Relaxed point defects in CaSiO3 (C2/c)

Each is one defect in a periodic cell, named by the atoms that it adds and removes. Nearby atoms may have rearranged, and its site needn't be the most stable one. Unless it was free, the lattice is the bulk crystal's, which may come from another functional.

One Si vacancy (Ca18O54Si17, net moment 2 μB), relaxed in r2SCAN:
89
Lattice="-3.8102 0 9.7975 15.6169 0 -9.799 1.717 10.2692 -19.5942" pbc="T T T"
Ca 14.414 8.623 -24.468
O 16.594 7.497 -23.505
Si 16.019 7.138 -22.059
O 14.476 7.783 -22.045
O 9.884 8.902 -21.975
O 12.358 7.497 -20.585
Ca 6.552 8.647 -19.68
Ca 10.602 8.562 -19.571
O 14.623 6.207 -18.667
O 8.745 9.608 -18.659
O 12.527 9.887 -18.572
O 4.504 9.554 -18.497
Si 14.092 6.537 -17.197
Si 8.205 9.959 -17.196
O 12.571 5.869 -17.146
Si 11.05 6.537 -17.096
O 11.245 8.191 -17.104
Si 12.571 9.192 -17.146
O 6.668 9.331 -17.146
Si 5.131 9.959 -17.095
O 8.832 9.554 -15.794
O 0.809 9.887 -15.719
O 10.519 6.207 -15.626
O 4.59 9.608 -15.632
Ca 12.657 5.086 -14.696
Ca 2.734 8.562 -14.721
Ca 6.784 8.647 -14.612
O 4.882 7.169 -13.684
O 14.387 4.097 -13.574
O 8.471 7.521 -13.637
O 11.991 5.493 -12.264
O 3.452 8.902 -12.316
Si 10.666 4.495 -12.248
O 9.341 5.493 -12.231
Si 9.124 7.138 -12.234
Si 4.763 7.858 -12.247
O 15.248 2.128 -12.135
O 6.945 4.097 -10.921
O 1.054 7.521 -10.857
O 10.698 3.769 -10.832
O 4.644 7.169 -10.81
Ca 10.766 1.741 -9.793
Ca 8.675 5.086 -9.799
Ca -1.078 8.623 -9.823
Ca 14.581 1.693 -9.708
Ca 4.957 5.079 -9.704
Ca 12.523 4.899 -9.643
O 8.727 3.04 -8.773
O 12.501 2.64 -8.689
O 6.646 6.227 -8.743
O 2.86 6.756 -7.949
O 10.091 1.334 -7.366
Si 4.416 3.179 -7.413
O 4.466 4.779 -7.372
O -1.72 8.191 -7.389
Si 8.761 2.339 -7.349
O 1.25 4.779 -7.324
O 2.855 6.756 -6.747
O 5.021 2.64 -6.009
O -0.931 6.227 -5.954
O 8.795 3.04 -5.925
Ca 4.999 4.899 -5.054
Ca 0.758 5.079 -4.992
Ca 6.756 1.741 -4.905
Ca 10.781 1.714 -4.869
O 3.051 4.17 -3.994
O 12.628 0.382 -3.851
O 8.968 0.571 -3.919
O 6.824 3.769 -3.865
O 4.678 0.692 -3.829
O 2.274 2.128 -2.563
Si 8.384 0.287 -2.454
O 6.856 0.942 -2.45
Si 2.484 3.784 -2.548
Si 5.328 0.287 -2.446
Si 0.953 1.116 -2.449
Si -0.579 3.784 -2.35
O 0.953 4.416 -2.449
O 9.033 0.692 -1.071
O 1.084 0.382 -1.049
O 4.744 0.571 -0.981
O -1.146 4.17 -0.905
Ca 2.931 1.714 -0.031
O 1.121 2.695 0.922
O -0.953 2.559 2.449
O 3.62 1.334 2.466
Si -2.511 3.179 2.514
O -3.026 2.695 3.977
Ca -0.87 1.693 4.808
